Relaxed structures from a DFT study of an O vacancy near the interface of SiO2 on Si(110)

They can include metastable forms and reference structures, such as a clean host or a free molecule. Learned potentials proposed many of the starting structures, and made any amorphous part.

A periodic cell (H6O72Si152, charge +1, net moment 1 μB), relaxed in r2SCAN:
230
Lattice="10.8886 0 0 0 11.5491 0 -0.1241 0.8352 31.0585" pbc="T T T"
Si 1.504 4.034 0.433
Si 1.528 0.283 0.562
Si 7.965 2.12 0.551
Si 2.86 5.988 0.624
Si 7.983 6.041 0.606
Si 1.444 7.86 0.644
Si 2.938 2.167 0.697
Si 2.742 9.826 0.668
Si 6.653 0.18 0.793
Si 6.699 4.092 0.803
Si 6.714 8.003 0.821
Si 8.099 9.899 0.775
Si 9.516 2.171 2.388
Si 0.049 4.079 2.378
Si 9.538 6.011 2.421
Si 0.04 0.271 2.454
Si 0.016 7.927 2.533
Si 9.562 9.885 2.596
Si 5.365 0.227 2.726
Si 4.06 2.187 2.741
Si 5.421 4.087 2.739
Si 4.071 6.008 2.652
Si 5.396 7.959 2.736
Si 4.008 9.861 2.659
Si 8.198 2.173 4.411
Si 1.298 4.109 4.431
Si 8.204 6.019 4.429
Si 1.307 0.267 4.476
Si 2.673 6.018 4.528
Si 1.314 7.948 4.513
Si 8.193 9.878 4.529
Si 6.823 0.256 4.55
Si 2.656 2.185 4.583
Si 6.843 4.105 4.569
Si 6.834 7.952 4.571
Si 2.657 9.876 4.556
Si -0.021 0.261 6.43
Si 9.505 2.19 6.39
Si -0.025 4.112 6.393
Si 4.064 6.036 6.443
Si 9.504 6.044 6.409
Si 5.437 0.265 6.462
Si 4.064 2.197 6.472
Si 5.446 4.11 6.469
Si -0.02 7.955 6.456
Si 5.438 7.957 6.473
Si 4.063 9.893 6.458
Si 9.511 9.891 6.473
Si 8.147 2.194 8.334
Si 1.338 4.128 8.337
Si 8.144 6.048 8.348
Si 1.345 0.278 8.365
Si 6.776 0.278 8.396
Si 2.71 2.198 8.393
Si 6.781 4.127 8.4
Si 2.713 6.043 8.374
Si 1.347 7.976 8.385
Si 6.773 7.977 8.412
Si 2.715 9.895 8.399
Si 8.143 9.894 8.393
Si -0.016 0.278 10.299
Si 5.422 0.28 10.328
Si 4.054 2.213 10.329
Si 9.502 2.211 10.267
Si -0.022 4.134 10.27
Si 5.425 4.131 10.329
Si 4.057 6.064 10.315
Si 9.501 6.069 10.28
Si -0.011 7.981 10.319
Si 5.425 7.982 10.348
Si 4.054 9.912 10.349
Si 9.507 9.909 10.316
Si 2.682 2.215 12.244
Si 8.143 2.213 12.198
Si 1.325 4.155 12.21
Si 2.698 6.071 12.238
Si 8.149 6.075 12.214
Si 1.324 11.839 12.246
Si 6.785 4.151 12.251
Si 1.33 8.001 12.271
Si 6.781 8.01 12.286
Si 2.7 9.918 12.291
Si 8.16 9.915 12.25
Si 6.783 11.836 12.251
Si 4.065 2.216 14.147
Si 9.513 2.224 14.106
Si -0.028 4.153 14.139
Si 9.492 6.098 14.146
Si 5.409 4.143 14.172
Si 4.075 6.102 14.153
Si -0.018 8.008 14.217
Si 5.411 8.025 14.223
Si 9.49 9.925 14.201
Si -0.022 11.844 14.184
Si 5.416 11.848 14.177
Si 4.027 9.939 14.26
Si 8.195 2.236 16.032
Si 1.457 4.145 15.973
Si 8.051 6.097 16.008
Si 2.779 2.203 16.101
Si 6.771 4.136 16.089
Si 2.716 6.104 16.06
Si 8.064 9.943 16.089
Si 1.325 11.892 16.129
Si 6.765 11.893 16.103
Si 1.301 8.015 16.193
Si 6.674 8.037 16.221
Si 2.678 9.948 16.239
Si 9.485 5.987 17.825
Si 9.619 2.371 17.925
Si 0.155 4.237 17.863
Si 4.016 6.033 18.016
Si 10.665 8.007 18.028
Si 9.409 10.014 17.992
Si 4.121 2.237 18.06
Si 5.458 4.166 18.068
Si -0.059 11.873 18.056
Si 5.474 11.858 18.088
Si 5.249 8.006 18.205
Si 3.963 10.063 18.274
O 8.554 2.791 19.113
O 8.589 5.551 19.145
H 3.195 2.246 19.233
O 0.963 4.388 19.304
O 3.07 5.969 19.357
O 8.561 10.167 19.403
O 0.821 11.68 19.432
O 6.476 11.798 19.398
O 6.374 4.189 19.45
O 6.104 7.732 19.602
Si 7.968 4.171 19.738
O 3.097 10.416 19.652
Si 1.859 5.372 20.239
Si 0.247 7.976 20.32
Si 7.469 10.918 20.329
Si 1.694 10.751 20.438
O 0.999 6.616 20.806
O 1.024 9.322 20.776
H 9.803 7.997 20.95
Si 6.113 8.241 21.134
O 6.665 9.763 21.128
O 8.394 4.116 21.27
O 8.149 11.919 21.409
O 2.416 4.543 21.491
O 4.624 8.262 21.788
O 1.734 11.542 21.842
O 6.983 7.245 22.085
O 4.861 3.94 22.329
O 2.913 2.138 22.467
Si 3.264 3.711 22.558
Si 8.714 4.634 22.749
O 6.598 2.049 22.772
O 9.185 6.194 22.795
Si 7.691 0.873 22.887
Si 1.921 1.022 23.088
Si 6.034 3.444 23.344
Si 8.099 7.305 23.276
O 9.897 3.756 23.39
Si 4.435 8.352 23.398
O 7.286 4.457 23.517
O 8.403 8.901 23.459
O 6.969 11.192 23.61
O 0.601 1.734 23.736
O 8.928 1.344 23.807
O 3.186 9.285 23.772
O 4.13 6.866 23.991
O 5.807 8.936 24.045
O 2.911 4.132 24.09
Si 7.208 9.733 24.218
Si 10.092 2.386 24.257
O 2.608 11.763 24.315
H 0.352 9.133 24.628
O 0.75 10.006 24.655
O 5.33 3.3 24.805
O 7.825 6.864 24.831
Si 2.345 10.234 24.784
Si 3.895 3.822 25.35
Si 3.633 6.698 25.53
O 2.03 6.961 25.625
O 7.575 9.933 25.78
O 10.31 7.121 25.881
O 9.07 4.851 26.05
Si 8.825 6.451 26.04
O 4.024 5.242 26.125
H 6.657 0.722 26.303
O 3.27 2.667 26.274
O 2.841 9.986 26.313
O 4.402 7.848 26.352
Si 9.495 3.348 26.525
Si 0.821 6.991 26.693
Si 6.751 10.901 26.802
O 5.287 10.29 27.003
Si 4.07 9.26 27.07
O 8.181 2.743 27.31
O 8.172 7 27.409
O 1.414 1.221 27.53
O 0.909 5.69 27.622
Si 2.679 2.214 27.693
O 1.005 8.235 27.693
O 10.563 3.468 27.769
O 7.477 10.879 28.25
O 9.89 11.983 28.3
O 2.195 3.546 28.487
Si 0.799 4.365 28.51
O 9.674 9.387 28.486
O 3.78 1.425 28.58
O 3.855 8.841 28.624
Si 7.51 3.295 28.683
O 7.407 4.894 28.652
Si 7.438 6.493 28.745
Si 0.566 12.063 28.709
O 5.99 2.762 28.798
O 5.927 7.082 28.837
Si 0.344 9.126 28.843
O 1.116 10.552 28.915
Si 8.944 10.784 28.863
Si 4.85 2.004 29.642
Si 4.778 7.935 29.602
O 8.355 2.869 30.023
O 0.697 1.29 30.13
O 0.515 4.751 30.068
O 8.312 6.923 30.059
O 0.448 8.464 30.315
O 3.787 6.934 30.409
O 5.548 0.837 30.519
O 8.895 10.879 30.476
O 5.534 8.942 30.617
H 3.569 10.661 30.592
O 4.054 2.991 30.656
H 5.613 4.998 30.733

A periodic cell (H6O72Si152), relaxed in r2SCAN:
230
Lattice="10.8886 0 0 0 11.5491 0 -0.1241 0.8352 31.0585" pbc="T T T"
Si 1.489 4.035 0.441
Si 1.516 0.281 0.574
Si 7.947 2.118 0.565
Si 2.842 5.989 0.635
Si 7.967 6.039 0.611
Si 1.432 7.859 0.642
Si 2.92 2.169 0.707
Si 2.727 9.826 0.676
Si 6.638 0.176 0.8
Si 6.684 4.088 0.81
Si 6.702 7.998 0.825
Si 8.082 9.896 0.782
Si 9.502 2.168 2.397
Si 0.032 4.08 2.384
Si 9.524 6.008 2.423
Si 0.022 0.271 2.46
Si -0.002 7.928 2.53
Si 9.547 9.882 2.601
Si 5.349 0.228 2.731
Si 4.048 2.184 2.747
Si 5.404 4.09 2.746
Si 4.058 6.004 2.659
Si 5.38 7.96 2.738
Si 3.997 9.858 2.666
Si 8.183 2.175 4.421
Si 1.285 4.105 4.438
Si 8.188 6.021 4.434
Si 1.294 0.263 4.481
Si 2.655 6.021 4.533
Si 1.3 7.944 4.512
Si 8.176 9.88 4.534
Si 6.811 0.253 4.554
Si 2.638 2.187 4.587
Si 6.831 4.101 4.572
Si 6.821 7.948 4.571
Si 2.639 9.879 4.558
Si 10.852 0.264 6.434
Si 9.493 2.185 6.396
Si 10.847 4.115 6.398
Si 4.053 6.032 6.443
Si 9.492 6.04 6.411
Si 5.421 0.267 6.464
Si 4.052 2.194 6.473
Si 5.43 4.112 6.471
Si 5.422 7.959 6.472
Si 10.853 7.958 6.455
Si 4.051 9.888 6.457
Si 9.499 9.887 6.474
Si 8.13 2.198 8.337
Si 1.328 4.123 8.338
Si 8.127 6.051 8.348
Si 1.336 0.273 8.365
Si 6.765 0.274 8.396
Si 2.696 2.201 8.394
Si 6.769 4.123 8.4
Si 2.699 6.045 8.375
Si 1.338 7.97 8.38
Si 6.762 7.973 8.409
Si 2.701 9.897 8.398
Si 8.127 9.897 8.392
Si -0.03 0.281 10.295
Si 5.408 0.282 10.326
Si 4.044 2.209 10.327
Si 9.493 2.205 10.265
Si -0.037 4.136 10.268
Si 5.41 4.134 10.327
Si 4.048 6.059 10.312
Si 9.492 6.064 10.275
Si -0.024 7.983 10.313
Si 5.411 7.985 10.345
Si 4.046 9.906 10.345
Si 9.498 9.904 10.309
Si 2.668 2.217 12.24
Si 8.132 2.212 12.195
Si 6.777 4.146 12.246
Si 1.314 4.151 12.206
Si 2.685 6.072 12.234
Si 8.139 6.075 12.211
Si 8.15 9.915 12.244
Si 1.315 11.834 12.24
Si 6.776 11.829 12.244
Si 1.321 7.997 12.263
Si 6.773 8.004 12.278
Si 2.686 9.919 12.284
Si 4.057 2.211 14.139
Si 9.505 2.217 14.102
Si -0.04 4.151 14.136
Si 4.067 6.097 14.146
Si 9.485 6.092 14.141
Si 5.399 4.142 14.166
Si -0.028 8.008 14.21
Si 5.4 8.025 14.215
Si 4.02 9.934 14.25
Si 9.482 9.92 14.192
Si -0.033 11.843 14.179
Si 5.406 11.848 14.168
Si 8.183 2.231 16.027
Si 1.452 4.139 15.967
Si 8.044 6.096 16.006
Si 2.771 2.2 16.093
Si 6.765 4.132 16.082
Si 2.709 6.1 16.053
Si 8.052 9.942 16.08
Si 1.319 11.887 16.124
Si 6.751 11.887 16.098
Si 1.298 8.009 16.181
Si 6.666 8.033 16.211
Si 2.671 9.945 16.232
Si 9.48 5.982 17.818
Si 9.612 2.367 17.915
Si 0.148 4.233 17.853
Si 4.012 6.027 18.007
Si 10.66 8.007 18.015
Si 9.401 10.011 17.978
Si -0.068 11.87 18.047
Si 4.115 2.235 18.053
Si 5.454 4.162 18.059
Si 5.46 11.852 18.085
Si 5.242 8.002 18.195
Si 3.949 10.055 18.273
O 8.556 2.786 19.115
O 8.59 5.548 19.148
H 3.192 2.25 19.23
O 0.955 4.381 19.3
O 6.371 4.184 19.444
O 3.068 5.961 19.354
O 8.559 10.164 19.398
O 0.799 11.672 19.437
O 6.465 11.792 19.398
O 6.103 7.726 19.593
Si 7.965 4.167 19.73
O 3.072 10.396 19.656
Si 1.852 5.367 20.227
Si 0.234 7.965 20.301
Si 7.464 10.913 20.318
Si 1.671 10.739 20.436
O 0.996 6.613 20.798
O 0.989 9.316 20.798
H 9.79 7.971 20.935
Si 6.116 8.234 21.123
O 6.665 9.757 21.124
O 8.382 4.11 21.268
O 8.146 11.909 21.406
O 2.406 4.542 21.487
O 4.629 8.253 21.783
O 1.699 11.522 21.853
O 6.989 7.242 22.077
O 4.851 3.924 22.321
O 2.891 2.131 22.449
Si 3.252 3.703 22.548
Si 8.704 4.624 22.745
O 6.59 2.035 22.769
O 9.18 6.182 22.8
Si 7.684 0.861 22.882
Si 1.909 1.018 23.084
Si 6.024 3.432 23.338
Si 8.097 7.298 23.275
O 9.884 3.74 23.388
Si 4.441 8.344 23.392
O 7.274 4.446 23.512
O 8.411 8.896 23.456
O 6.964 11.178 23.605
O 0.587 1.717 23.742
O 8.921 1.328 23.806
O 3.205 9.3 23.757
O 4.12 6.863 23.985
O 5.815 8.918 24.044
H 0.358 9.561 23.964
O 2.902 4.116 24.082
Si 7.211 9.722 24.218
Si 10.077 2.377 24.265
O 2.602 11.755 24.304
O 5.319 3.284 24.797
O 7.803 6.86 24.825
O 0.785 9.842 24.776
Si 2.36 10.223 24.788
Si 3.886 3.812 25.344
Si 3.615 6.69 25.523
O 2.015 6.936 25.609
O 7.58 9.929 25.777
O 10.28 7.086 25.881
O 9.017 4.831 26.038
Si 8.797 6.437 26.04
O 4.023 5.235 26.111
H 6.644 0.708 26.299
O 3.26 2.66 26.27
O 4.378 7.845 26.344
O 2.851 10.008 26.316
Si 9.473 3.345 26.534
Si 0.801 7.006 26.67
Si 6.751 10.89 26.804
O 5.294 10.266 27.004
Si 4.063 9.253 27.076
O 8.171 2.726 27.323
O 8.137 6.99 27.404
O 1.395 1.234 27.53
O 0.9 5.716 27.625
Si 2.663 2.222 27.693
O 0.996 8.253 27.664
O 10.551 3.491 27.762
O 7.475 10.879 28.25
O 9.881 11.986 28.309
O 2.184 3.564 28.469
Si 0.79 4.388 28.506
O 9.669 9.389 28.484
O 3.763 1.43 28.58
O 7.393 4.884 28.649
O 3.843 8.833 28.625
Si 7.495 3.285 28.694
Si 0.558 12.068 28.714
O 5.972 2.757 28.798
Si 7.416 6.483 28.75
O 5.904 7.069 28.838
Si 0.344 9.129 28.83
O 1.113 10.557 28.901
Si 8.94 10.782 28.872
Si 4.831 2.005 29.649
Si 4.763 7.928 29.611
O 8.338 2.861 30.032
O 0.692 1.292 30.133
O 0.508 4.758 30.066
O 8.293 6.916 30.058
O 0.454 8.463 30.298
O 3.769 6.932 30.415
O 5.53 0.838 30.522
O 8.884 10.871 30.481
O 5.526 8.939 30.612
H 3.551 10.657 30.598
O 4.03 2.993 30.654
H 5.603 4.996 30.737

A periodic cell (H6O72Si152, charge +2), relaxed in r2SCAN:
230
Lattice="10.8886 0 0 0 11.5491 0 -0.1241 0.8352 31.0585" pbc="T T T"
Si 1.444 0.354 0.644
Si 1.482 4.185 0.647
Si 2.86 6.091 0.736
Si 7.957 6.093 0.708
Si 1.436 7.944 0.669
Si 2.706 9.921 0.714
Si 7.862 2.154 0.805
Si 6.665 8.037 0.846
Si 8.011 9.953 0.824
Si 6.545 0.228 0.889
Si 2.793 2.258 0.877
Si 6.664 4.156 0.922
Si 10.868 0.294 2.527
Si 9.502 2.21 2.51
Si 10.876 4.149 2.505
Si 9.506 6.073 2.502
Si 10.866 7.991 2.547
Si 9.492 9.922 2.638
Si 4.049 6.08 2.742
Si 3.944 9.893 2.718
Si 5.278 0.256 2.809
Si 4.006 2.226 2.847
Si 5.346 4.143 2.82
Si 5.361 8.022 2.771
Si 1.27 0.284 4.534
Si 8.154 2.207 4.495
Si 1.268 4.143 4.521
Si 8.155 6.065 4.488
Si 1.263 7.979 4.545
Si 6.79 0.28 4.594
Si 6.812 4.136 4.616
Si 2.624 6.065 4.59
Si 6.8 7.992 4.606
Si 2.605 9.9 4.609
Si 8.155 9.912 4.582
Si 2.6 2.215 4.671
Si 5.404 0.279 6.498
Si 10.833 0.278 6.478
Si 4.042 2.207 6.524
Si 9.482 2.201 6.451
Si 5.411 4.13 6.508
Si 10.824 4.135 6.459
Si 4.04 6.051 6.48
Si 9.474 6.058 6.451
Si 5.404 7.976 6.502
Si 10.829 7.974 6.488
Si 4.038 9.902 6.485
Si 9.486 9.903 6.511
Si 1.333 0.272 8.391
Si 6.764 0.271 8.415
Si 2.686 2.2 8.432
Si 8.12 2.197 8.379
Si 1.326 4.123 8.375
Si 6.765 4.122 8.424
Si 2.69 6.045 8.402
Si 8.115 6.05 8.378
Si 1.333 7.968 8.396
Si 6.759 7.971 8.426
Si 2.69 9.895 8.411
Si 8.118 9.895 8.418
Si 4.052 2.189 10.342
Si 9.5 2.188 10.292
Si -0.035 4.118 10.294
Si 5.408 4.114 10.341
Si 4.055 6.04 10.322
Si 9.498 6.043 10.288
Si -0.024 7.962 10.325
Si 4.053 9.887 10.334
Si 9.507 9.885 10.319
Si -0.03 11.812 10.314
Si 5.408 11.813 10.332
Si 5.411 7.966 10.352
Si 2.681 2.181 12.245
Si 8.142 2.179 12.216
Si 1.335 4.114 12.214
Si 6.79 4.108 12.245
Si 2.698 6.035 12.236
Si 8.144 6.035 12.211
Si 8.158 9.879 12.241
Si 1.333 11.8 12.243
Si 6.794 11.796 12.231
Si 1.338 7.958 12.259
Si 6.791 7.966 12.267
Si 2.696 9.882 12.254
Si 4.079 2.159 14.132
Si 9.528 2.171 14.118
Si -0.019 4.099 14.132
Si 4.096 6.043 14.132
Si 9.511 6.029 14.121
Si 5.429 11.799 14.14
Si 5.421 4.088 14.159
Si -0.018 7.946 14.193
Si 5.431 7.967 14.196
Si 4.055 9.877 14.182
Si 9.512 9.867 14.169
Si -0.018 11.793 14.172
Si 1.469 4.081 15.96
Si 2.733 6.034 16.027
Si 8.104 6.011 15.996
Si 6.804 11.824 16.046
Si 2.773 2.138 16.066
Si 8.226 2.17 16.058
Si 6.8 4.063 16.065
Si 2.676 9.858 16.105
Si 8.105 9.878 16.055
Si 1.339 11.815 16.106
Si 1.313 7.93 16.151
Si 6.752 7.948 16.159
Si 9.524 5.909 17.826
Si 0.196 4.162 17.867
Si 4.118 2.139 18.005
Si 9.667 2.292 17.956
Si 5.467 4.058 18.012
Si 4.06 5.945 17.952
Si 10.712 7.931 18.024
Si 4.037 9.885 18.026
Si 9.443 9.929 17.961
Si 5.446 11.754 17.952
Si 5.338 7.885 18.089
Si -0.01 11.779 18.057
H 3.227 2.135 19.207
O 8.677 2.729 19.229
O 8.615 5.487 19.161
O 1.024 4.3 19.317
O 3.118 5.948 19.311
O 6.398 11.665 19.306
O 6.395 4.065 19.4
O 3.132 10.076 19.402
O 8.543 10.06 19.356
O 0.908 11.559 19.431
O 6.126 7.674 19.555
Si 7.974 4.109 19.712
Si 1.943 5.309 20.195
Si 7.412 10.813 20.206
Si 0.32 7.882 20.308
Si 1.859 10.544 20.264
O 1.068 6.518 20.824
O 1.088 9.233 20.807
H 9.886 7.904 20.969
Si 6.111 8.181 21.073
O 6.664 9.703 21.12
O 8.264 4.126 21.305
O 8.047 11.892 21.256
O 2.581 4.464 21.423
O 2.328 11.352 21.588
O 4.63 8.209 21.747
O 7.001 7.204 22.056
O 3.391 2.081 22.276
O 5.075 4.08 22.415
Si 3.491 3.696 22.473
Si 7.678 0.821 22.733
Si 2.393 0.91 22.718
Si 8.737 4.654 22.718
O 6.667 2.048 22.85
O 0.893 1.656 22.867
O 9.213 6.189 22.853
Si 10.364 2.208 23.088
O 10.087 3.751 23.121
Si 8.103 7.327 23.235
Si 4.432 8.358 23.343
O 9.155 1.27 23.364
O 8.428 8.913 23.415
Si 6.152 3.453 23.458
O 7.091 11.212 23.638
O 7.49 4.349 23.707
O 3.205 9.32 23.725
O 4.078 6.887 23.95
O 2.967 3.962 23.997
O 5.81 8.963 23.981
Si 7.226 9.716 24.197
O 2.717 11.836 24.171
H 0.35 9.343 24.565
O 0.799 10.191 24.558
Si 2.404 10.319 24.714
O 7.772 6.946 24.808
O 5.374 3.3 24.88
Si 3.886 3.798 25.331
Si 3.569 6.724 25.482
O 1.965 6.993 25.607
O 7.575 9.877 25.768
O 10.251 7.285 25.883
O 3.949 5.255 26.041
Si 8.76 6.67 26.047
O 8.974 5.033 26.161
O 2.877 10.063 26.247
O 3.224 2.717 26.315
O 4.358 7.864 26.298
H 6.706 12.231 26.271
Si 0.78 7.148 26.692
Si 6.768 10.866 26.795
Si 4.059 9.273 27.04
O 5.294 10.279 26.976
O 8.094 7.144 27.443
O 8.001 2.807 27.539
Si 8.925 4.132 27.462
O 1.248 1.435 27.569
O 1.017 8.437 27.612
Si 2.55 2.374 27.733
O 0.769 5.898 27.689
O 10.297 3.84 28.195
O 7.459 10.856 28.25
O 2.065 3.75 28.444
O 9.804 12.076 28.38
O 9.69 9.466 28.522
O 7.737 4.903 28.559
O 3.862 8.805 28.583
O 3.613 1.585 28.672
Si 0.75 4.643 28.686
Si 7.438 6.595 28.807
Si 0.38 9.26 28.841
Si 0.481 12.203 28.769
O 5.692 3.102 28.914
Si 7.259 3.255 28.934
O 5.87 6.941 28.874
O 1.103 10.71 28.897
Si 8.908 10.83 28.921
Si 4.741 7.907 29.619
Si 4.639 2.173 29.771
O 8.284 6.946 30.12
O 0.631 1.406 30.193
O 8.124 2.852 30.205
O 0.572 5.035 30.225
O 0.538 8.541 30.27
O 5.501 1.05 30.535
O 3.737 6.961 30.454
O 8.812 10.919 30.519
O 5.567 8.92 30.557
H 3.541 10.751 30.638
O 3.856 3.141 30.77
H 5.694 5.004 30.751

A periodic cell (H6O72Si152, charge +2), relaxed in HSE06:
230
Lattice="10.8886 0 0 0 11.5491 0 -0.1241 0.8352 31.0585" pbc="T T T"
Si 1.448 0.355 0.675
Si 1.489 4.189 0.665
Si 7.957 6.101 0.728
Si 1.439 7.951 0.692
Si 2.709 9.925 0.748
Si 7.863 2.167 0.841
Si 2.864 6.099 0.75
Si 8.001 9.964 0.838
Si 6.541 0.244 0.912
Si 2.795 2.26 0.904
Si 6.663 8.043 0.864
Si 6.663 4.167 0.956
Si 10.866 0.299 2.547
Si 9.507 2.218 2.535
Si 10.877 4.158 2.519
Si 9.507 6.08 2.519
Si 10.865 7.997 2.563
Si 9.492 9.928 2.645
Si 3.948 9.897 2.745
Si 5.277 0.262 2.831
Si 5.345 4.152 2.848
Si 4.05 6.086 2.758
Si 5.362 8.027 2.789
Si 4.012 2.232 2.868
Si 1.272 0.288 4.547
Si 8.156 2.212 4.511
Si 1.269 4.149 4.53
Si 8.158 6.069 4.499
Si 6.795 0.284 4.607
Si 6.816 4.142 4.634
Si 2.623 6.071 4.6
Si 1.263 7.984 4.557
Si 6.804 7.995 4.618
Si 2.604 9.904 4.628
Si 8.157 9.916 4.59
Si 2.599 2.221 4.683
Si 5.405 0.283 6.504
Si 10.833 0.281 6.485
Si 4.045 2.21 6.529
Si 9.485 2.205 6.46
Si 5.411 4.133 6.517
Si 10.826 4.138 6.465
Si 4.043 6.055 6.485
Si 9.477 6.061 6.457
Si 5.405 7.979 6.508
Si 10.829 7.977 6.495
Si 4.042 9.905 6.494
Si 9.489 9.906 6.515
Si 1.337 0.274 8.392
Si 6.767 0.274 8.416
Si 2.688 2.201 8.432
Si 8.121 2.199 8.381
Si 1.33 4.125 8.374
Si 6.768 4.124 8.426
Si 2.692 6.047 8.403
Si 8.116 6.052 8.379
Si 1.337 7.971 8.397
Si 6.762 7.973 8.427
Si 2.693 9.897 8.415
Si 8.119 9.897 8.418
Si 4.056 2.19 10.337
Si 9.504 2.189 10.288
Si -0.033 4.12 10.289
Si 5.41 4.116 10.337
Si 4.059 6.042 10.318
Si 9.502 6.045 10.281
Si -0.022 7.964 10.319
Si 5.413 7.967 10.349
Si 4.057 9.888 10.331
Si 9.51 9.886 10.313
Si -0.028 11.813 10.309
Si 5.41 11.814 10.328
Si 2.682 2.182 12.233
Si 8.144 2.18 12.206
Si 1.34 4.115 12.203
Si 6.794 4.109 12.233
Si 2.701 6.037 12.227
Si 8.147 6.037 12.2
Si 1.343 7.959 12.248
Si 2.7 9.882 12.246
Si 8.161 9.88 12.231
Si 1.337 11.8 12.231
Si 6.799 11.796 12.221
Si 6.796 7.966 12.26
Si 4.084 2.159 14.112
Si 9.535 2.171 14.1
Si -0.015 4.1 14.117
Si 5.422 4.089 14.14
Si 4.1 6.046 14.118
Si 9.516 6.031 14.104
Si 5.432 11.799 14.126
Si -0.014 7.947 14.176
Si 5.435 7.968 14.186
Si 4.059 9.877 14.17
Si 9.517 9.866 14.155
Si -0.015 11.793 14.154
Si 1.478 4.082 15.936
Si 2.779 2.138 16.041
Si 8.233 2.171 16.035
Si 6.81 4.062 16.033
Si 2.736 6.037 16.009
Si 8.106 6.014 15.971
Si 8.107 9.878 16.035
Si 6.812 11.826 16.023
Si 1.313 7.93 16.132
Si 6.754 7.949 16.148
Si 2.675 9.857 16.085
Si 1.346 11.816 16.08
Si 0.205 4.166 17.841
Si 9.529 5.908 17.796
Si 9.677 2.297 17.927
Si 4.072 5.936 17.929
Si 9.445 9.936 17.938
Si 5.451 11.751 17.923
Si 4.131 2.139 17.97
Si 5.482 4.053 17.974
Si 10.706 7.933 17.996
Si 4.036 9.888 18.004
Si -0.003 11.783 18.025
Si 5.334 7.885 18.078
O 8.624 5.48 19.128
H 3.248 2.142 19.175
O 8.697 2.731 19.203
O 1.03 4.305 19.289
O 3.144 5.912 19.292
O 8.552 10.081 19.334
O 6.389 11.648 19.282
O 6.411 4.056 19.356
O 3.142 10.104 19.381
O 0.912 11.565 19.397
O 6.109 7.678 19.549
Si 7.985 4.106 19.68
Si 1.954 5.302 20.17
Si 1.86 10.555 20.234
Si 7.411 10.814 20.185
Si 0.332 7.882 20.275
O 1.093 6.526 20.781
O 1.096 9.236 20.759
H 9.909 7.897 20.954
Si 6.115 8.181 21.066
O 6.679 9.696 21.097
O 8.026 11.899 21.237
O 8.263 4.127 21.274
O 2.568 4.461 21.411
O 2.3 11.355 21.572
O 4.642 8.216 21.751
O 7.004 7.208 22.051
O 3.357 2.077 22.26
O 5.056 4.058 22.398
Si 3.471 3.688 22.46
Si 7.662 0.811 22.718
Si 2.368 0.905 22.707
Si 8.72 4.647 22.692
O 9.201 6.177 22.838
O 0.869 1.645 22.866
O 6.654 2.036 22.851
Si 10.342 2.196 23.081
O 10.057 3.734 23.107
Si 8.102 7.318 23.234
O 9.138 1.254 23.35
Si 4.442 8.361 23.344
Si 6.134 3.443 23.443
O 8.434 8.901 23.413
O 7.082 11.195 23.614
O 7.467 4.347 23.671
O 3.23 9.339 23.723
O 4.061 6.9 23.95
O 2.956 3.957 23.984
O 5.826 8.943 23.985
Si 7.234 9.709 24.188
O 2.703 11.837 24.158
H 0.384 9.316 24.559
O 0.816 10.169 24.568
Si 2.418 10.321 24.714
O 7.79 6.936 24.809
O 5.361 3.301 24.866
Si 3.875 3.8 25.317
Si 3.561 6.73 25.481
O 1.96 7 25.624
O 7.591 9.89 25.751
O 10.252 7.265 25.909
O 3.941 5.256 26.021
Si 8.759 6.659 26.06
O 8.958 5.023 26.178
O 2.902 10.069 26.243
H 6.701 12.236 26.25
O 3.213 2.727 26.309
O 4.356 7.859 26.301
Si 0.782 7.15 26.714
Si 6.783 10.873 26.778
Si 4.078 9.273 27.038
O 5.319 10.268 26.969
Si 8.925 4.136 27.485
O 8.09 7.138 27.453
O 1.271 1.429 27.597
O 8.007 2.811 27.584
O 1.007 8.441 27.63
Si 2.563 2.382 27.737
O 0.791 5.907 27.716
O 10.303 3.862 28.207
O 7.484 10.878 28.225
O 2.069 3.754 28.443
O 9.826 12.081 28.406
O 7.75 4.91 28.581
O 3.889 8.811 28.583
O 9.696 9.477 28.556
O 3.646 1.614 28.666
Si 0.762 4.648 28.7
Si 7.441 6.599 28.823
Si 0.502 12.201 28.795
O 5.875 6.94 28.895
Si 0.384 9.265 28.864
O 1.115 10.708 28.919
Si 8.914 10.845 28.931
O 5.705 3.135 28.959
Si 7.27 3.273 28.974
Si 4.749 7.912 29.63
Si 4.645 2.195 29.789
O 8.278 6.946 30.141
O 0.652 1.396 30.219
O 8.131 2.88 30.246
O 0.593 5.027 30.241
O 0.547 8.554 30.293
O 3.735 6.982 30.466
O 8.776 10.937 30.522
O 5.504 1.075 30.558
O 5.574 8.918 30.573
H 3.544 10.761 30.673
O 3.841 3.142 30.786
H 5.691 5.01 30.787
